Relaxed structures from a DFT study of the aqueous cleavage of the Si-N bond of Si(OH)3-N(SiH3)2 (a cluster model of silicon nitride) by water (helped by HF); 3 further explicit waters

They can include metastable forms and fragments. Learned potentials proposed many of the starting structures.

The reactants' complex (1 F, 18 H, 1 N, 7 O and 3 Si atoms, singlet), relaxed in B3LYP-D4 in a continuum of water:
30
pbc="F F F"
O -1.646 0.138 -1.165
Si -0.061 0.256 -0.704
O 0.089 1.145 0.663
O 0.417 -1.289 -0.508
N 0.892 1.053 -1.886
Si 1.098 0.377 -3.485
Si 1.712 2.55 -1.501
O 1.901 0.234 2.596
F -1.817 1.036 2.416
O -3.202 -1.748 0.126
O 0.538 -2.053 2.095
O -2.013 -1.306 2.454
H -2.111 0.941 -1.447
H -0.661 1.167 1.321
H 0.466 -1.666 0.405
H 0.681 1.35 -4.524
H 0.257 -0.839 -3.586
H 2.515 0.014 -3.736
H 2.446 2.948 -2.729
H 0.76 3.627 -1.141
H 2.686 2.381 -0.397
H -1.083 -1.656 2.379
H 1.392 0.676 1.88
H -3.031 -2.618 -0.269
H 2.823 0.248 2.297
H -2.699 -1.108 -0.43
H 0.916 -2.883 2.423
H 1.135 -1.321 2.401
H -2.473 -1.553 1.595
H -1.928 -0.101 2.457

The products' complex (1 F, 18 H, 1 N, 7 O and 3 Si atoms, singlet), relaxed in B3LYP-D4 in a continuum of water:
30
pbc="F F F"
O -2.607 0.194 2.058
Si -1.077 0.716 1.828
O -1.149 1.864 0.645
O -0.496 1.314 3.224
N -0.748 -1.392 -1.552
Si -2.454 -1.432 -1.905
Si 0.491 -2.353 -2.31
O 2.169 1.647 3.186
F 2.373 1.443 -1.382
O 2.442 0.062 0.933
O -0.17 -0.497 1.227
O 0.018 1.357 -1.759
H -2.792 -0.421 2.784
H -1.59 2.709 0.822
H 0.484 1.491 3.271
H -3.077 -0.188 -1.393
H -2.612 -1.519 -3.376
H -3.15 -2.59 -1.284
H 1.809 -1.722 -2.059
H 0.541 -3.749 -1.8
H 0.211 -2.392 -3.765
H 2.402 1.131 2.379
H 2.446 2.556 2.997
H -0.556 -1.209 -0.553
H 3.076 -0.67 0.901
H 2.529 0.539 0.075
H 0.808 -0.352 1.115
H 1.337 1.409 -1.559
H -0.42 1.652 -0.921
H -0.237 0.401 -1.828

An intermediate (1 F, 18 H, 1 N, 7 O and 3 Si atoms, singlet), relaxed in B3LYP-D4 in a continuum of water:
30
pbc="F F F"
O 0.625 2.356 0.348
Si 0.117 0.778 0.265
O -1.459 0.367 0.552
O 1.278 -0.379 0.131
N 0.373 0.726 2.258
Si -0.037 2.288 3.077
Si -0.442 -0.711 2.997
O -1.293 -2.628 -2.327
F -2.3 -0.262 -1.904
O -0.215 0.92 -1.549
O 1.323 -2.04 -2.045
O 1.701 0.357 -3.239
H 1.387 0.59 2.369
H -1.986 0.093 -0.234
H 1.31 -0.954 -0.671
H -0.297 1.95 4.499
H -1.268 2.832 2.479
H 1.116 3.2 2.995
H -1.817 -0.309 3.353
H -0.405 -1.859 2.076
H 0.318 -1.027 4.229
H 1.866 -2.841 -2.011
H -1.624 -3.223 -1.637
H -1.737 -1.752 -2.154
H 0.52 0.768 -2.223
H -1.086 0.432 -1.85
H 0.378 -2.339 -2.157
H 0.54 2.874 -0.466
H 1.426 0.393 -4.168
H 1.689 -0.6 -2.993
